Relaxed structures: AlAs0.125Sb0.875/Al0.6875Ga0.3125Sb on Al0.75Ga0.25Sb(001)

Each layer is strained to the substrate's lattice, and an alloy is one quasirandom cell.

Bulk Al0.6875Ga0.3125Sb, strained in its (001) plane (11 Al, 5 Ga and 16 Sb atoms), relaxed in r2SCAN+rVV10:
32
Lattice="8.6988 0 0 0 8.6988 0 0 0 12.2977" pbc="T T T"
Al 4.353 4.35 0.76
Al 8.696 4.351 0.756
Ga 4.352 8.697 0.756
Al 8.696 8.698 0.755
Sb 2.184 0 2.294
Sb 2.175 4.35 2.298
Sb 6.524 4.351 2.302
Sb 6.515 8.697 2.297
Al 2.179 2.176 3.843
Al 6.52 2.176 3.843
Al 2.179 6.523 3.843
Al 6.519 6.523 3.843
Sb 0 2.173 5.384
Sb 4.35 2.182 5.395
Sb 4.351 6.517 5.392
Sb 8.697 6.526 5.381
Al -0.001 4.353 6.926
Ga 4.352 4.352 6.931
Al 4.35 8.696 6.931
Al 8.697 8.696 6.929
Sb 6.524 0 8.47
Sb 2.184 4.357 8.459
Sb 6.515 4.35 8.467
Sb 2.175 8.691 8.463
Al 2.179 2.173 9.992
Ga 6.519 2.174 9.992
Ga 2.179 6.525 9.991
Ga 6.519 6.525 9.992
Sb 4.357 2.167 11.528
Sb 8.691 2.177 11.517
Sb -0.001 6.523 11.51
Sb 4.35 6.531 11.521

A superlattice of the two layers (42 Al, 4 As, 6 Ga and 44 Sb atoms), relaxed in r2SCAN:
96
Lattice="8.6988 0 0 0 8.6988 0 0 0 36.606" pbc="T T T"
Al 4.342 4.348 0.719
Al 4.239 0.006 0.822
Al 0.009 4.32 0.763
Al 0.119 0.031 0.865
As 2.202 0.03 2.293
Sb 6.507 0.026 2.268
Sb 2.198 4.331 2.284
Sb 6.502 4.321 2.272
Al 2.188 6.632 3.679
Al 2.277 2.081 3.773
Al 6.519 6.528 3.757
Al 6.41 2.166 3.853
Sb 0.013 2.159 5.244
Sb 0.022 6.541 5.246
As 4.327 2.155 5.256
Sb 4.333 6.537 5.261
Al 4.349 0.104 6.708
Al 4.334 4.24 6.687
Al 0 0.006 6.794
Al 0.014 4.345 6.77
Sb 2.195 0.016 8.288
Sb 6.503 0.017 8.289
Sb 2.196 4.333 8.285
Sb 6.505 4.333 8.288
Al 2.176 2.176 9.836
Al 2.191 6.523 9.813
Al 6.51 6.54 9.836
Al 6.526 2.16 9.86
Sb 0.018 2.158 11.387
Sb 4.335 2.156 11.385
Sb 0.018 6.544 11.386
Sb 4.334 6.546 11.383
Al 0.006 4.337 12.907
Al 4.345 4.352 12.879
Al 0.111 0.019 12.983
Al 4.247 0.002 12.962
As 2.196 0.026 14.413
Sb 6.512 0.02 14.408
Sb 2.194 4.338 14.433
Sb 6.506 4.327 14.43
Al 2.184 6.645 15.817
Al 2.276 2.07 15.903
Al 6.522 6.535 15.912
Al 6.409 2.158 15.997
As 4.319 2.139 17.384
Sb 0.018 2.15 17.381
Sb 0.029 6.549 17.397
Sb 4.325 6.547 17.399
Al 4.318 4.229 18.802
Al 0.002 0.01 18.95
Ga 4.345 0.091 18.863
Al 0.029 4.339 18.897
Sb 2.205 0.023 20.447
Sb 6.492 0.024 20.436
Sb 2.201 4.324 20.43
Sb 6.497 4.324 20.371
Al 6.489 6.506 21.929
Al 2.182 2.18 22.005
Al 6.516 2.193 21.982
Al 2.207 6.517 21.956
Sb 4.355 2.185 23.546
Sb 8.692 2.177 23.527
Sb 4.357 6.511 23.528
Sb 8.69 6.521 23.464
Al 8.693 8.681 25.047
Ga 4.352 4.354 25.075
Al 8.696 4.366 25.051
Al 4.353 8.692 25.07
Sb 2.179 4.359 26.596
Sb 6.519 4.354 26.604
Sb 2.169 8.686 26.601
Sb 6.527 8.694 26.607
Al 2.175 2.175 28.136
Ga 6.518 2.175 28.132
Ga 2.179 6.519 28.141
Ga 6.518 6.524 28.136
Sb 4.359 2.174 29.681
Sb 8.685 2.184 29.666
Sb 4.354 6.525 29.674
Sb 8.693 6.516 29.659
Al 4.368 4.354 31.233
Al 8.681 4.353 31.22
Ga 4.353 8.693 31.203
Al 8.693 8.697 31.189
Sb 2.169 4.356 32.745
Sb 2.174 8.694 32.726
Sb 6.523 8.691 32.741
Sb 6.53 4.358 32.811
Al 6.525 2.142 34.316
Al 2.177 2.171 34.266
Al 2.163 6.53 34.29
Al 6.535 6.559 34.343
Sb 0.026 2.144 35.838
Sb 4.326 2.148 35.831
Sb 4.325 6.555 35.842
Sb 0.025 6.554 35.897
